Relaxed surfaces of NaNi2Ge2 (I4/mmm)

Miller indices refer to the conventional cell with roughly a = 4.0 Å, c = 10.2 Å. A slab's termination, or an adsorbate's site, needn't be the most stable one. Unless it was free, the lattice is the bulk crystal's, which may come from another functional.

A (103) slab (6 Ge, 3 Na and 6 Ni atoms), relaxed in RPBE:
15
Lattice="4.1035 0 0 -2.0518 7.9886 0 0 0 21.3593" pbc="T T F"
Ni 2.051 1.552 7.808
Na 2.051 4.86 7.944
Ge -0.001 7.249 7.873
Ge -0.001 2.496 8.23
Ni -0.001 0.094 8.739
Ni 0 6.42 10.077
Ge 0 4.051 10.375
Na 2.052 1.665 10.68
Ge 2.051 7.267 10.984
Ni 2.052 4.898 11.283
Ni 0.001 3.236 12.621
Ge 0.001 0.834 13.13
Na 0.001 6.459 13.415
Ge 2.053 4.069 13.486
Ni 2.053 1.778 13.551

A (103) slab with H added as an adsorbate (12 Ge, 1 H, 6 Na and 12 Ni atoms), relaxed in RPBE with the first 16 atoms held:
31
Lattice="8.207 0 0 -2.0518 7.9886 0 0 0 21.3593" pbc="T T F"
Ni 2.051 1.552 6.558
Ni 6.154 1.552 6.558
Ge -0.001 7.249 6.623
Ge 4.102 7.249 6.623
Na 2.051 4.86 6.694
Na 6.155 4.86 6.694
Ge -0.001 2.496 6.98
Ge 4.102 2.496 6.98
Ni -0.001 0.094 7.489
Ni 4.102 0.094 7.489
Ni 0 6.42 8.827
Ni 4.103 6.42 8.827
Ge 0 4.051 9.125
Ge 4.104 4.051 9.125
Na 2.052 1.665 9.43
Na 6.155 1.665 9.43
Ge 2.05 7.25 9.725
Ge 6.167 7.222 9.721
Ni 2.053 4.884 10.038
Ni 6.151 4.871 10.05
Ni -0.044 3.248 11.369
Ni 4.061 3.193 11.372
Ge -0.093 0.871 11.806
Ge 4.11 0.816 11.851
Na 0.015 6.389 12.107
Ge 2.017 4.002 12.223
Na 4.074 6.426 12.154
Ni 2.026 1.674 12.321
Ni 6.108 1.79 12.336
Ge 6.109 4.072 12.257
H 1.277 0.498 13.044

A (103) slab with H added as an adsorbate (12 Ge, 1 H, 6 Na and 12 Ni atoms), relaxed in RPBE with the first 16 atoms held:
31
Lattice="8.207 0 0 -2.0518 7.9886 0 0 0 21.3593" pbc="T T F"
Ni 2.051 1.552 6.558
Ni 6.154 1.552 6.558
Ge -0.001 7.249 6.623
Ge 4.102 7.249 6.623
Na 2.051 4.86 6.694
Na 6.155 4.86 6.694
Ge -0.001 2.496 6.98
Ge 4.102 2.496 6.98
Ni -0.001 0.094 7.489
Ni 4.102 0.094 7.489
Ni 0 6.42 8.827
Ni 4.103 6.42 8.827
Ge 0 4.051 9.125
Ge 4.104 4.051 9.125
Na 2.052 1.665 9.43
Na 6.155 1.665 9.43
Ge 2.053 7.27 9.728
Ge 6.158 7.253 9.72
Ni 2.046 4.901 10.008
Ni 6.156 4.889 10.046
Ni 4.146 3.227 11.357
Ni 0.059 3.262 11.431
Ge 0.021 0.817 11.861
Ge 4.086 0.845 11.87
Ge 6.174 4.048 12.248
Ge 2.198 4.215 12.249
Na 0.011 6.466 12.155
Na 4.152 6.518 12.199
Ni 6.16 1.749 12.255
Ni 2.052 1.871 12.305
H 0.862 2.846 12.871

A (103) slab with OH added as an adsorbate (12 Ge, 1 H, 6 Na, 12 Ni and 1 O atoms), relaxed in RPBE with the first 16 atoms held:
32
Lattice="8.207 0 0 -2.0518 7.9886 0 0 0 21.3593" pbc="T T F"
Ni 2.051 1.552 6.558
Ni 6.154 1.552 6.558
Ge -0.001 7.249 6.623
Ge 4.102 7.249 6.623
Na 2.051 4.86 6.694
Na 6.155 4.86 6.694
Ge -0.001 2.496 6.98
Ge 4.102 2.496 6.98
Ni -0.001 0.094 7.489
Ni 4.102 0.094 7.489
Ni 0 6.42 8.827
Ni 4.103 6.42 8.827
Ge 0 4.051 9.125
Ge 4.104 4.051 9.125
Na 2.052 1.665 9.43
Na 6.155 1.665 9.43
Ge 2.055 7.259 9.751
Ge 6.153 7.269 9.753
Ni 2.053 4.907 10.037
Ni 6.158 4.908 10.027
Ni -0.019 3.296 11.388
Ni 4.109 3.339 11.386
Ge 4.096 0.952 11.805
Ge -0.006 0.876 11.869
Ge 2.035 4.105 12.226
Ni 2.04 1.825 12.319
Ni 6.155 1.846 12.269
Ge 6.156 4.15 12.261
Na 0.076 6.557 12.42
Na 4 6.553 12.431
O 2.043 5.558 13.547
H 2.057 5.188 14.447
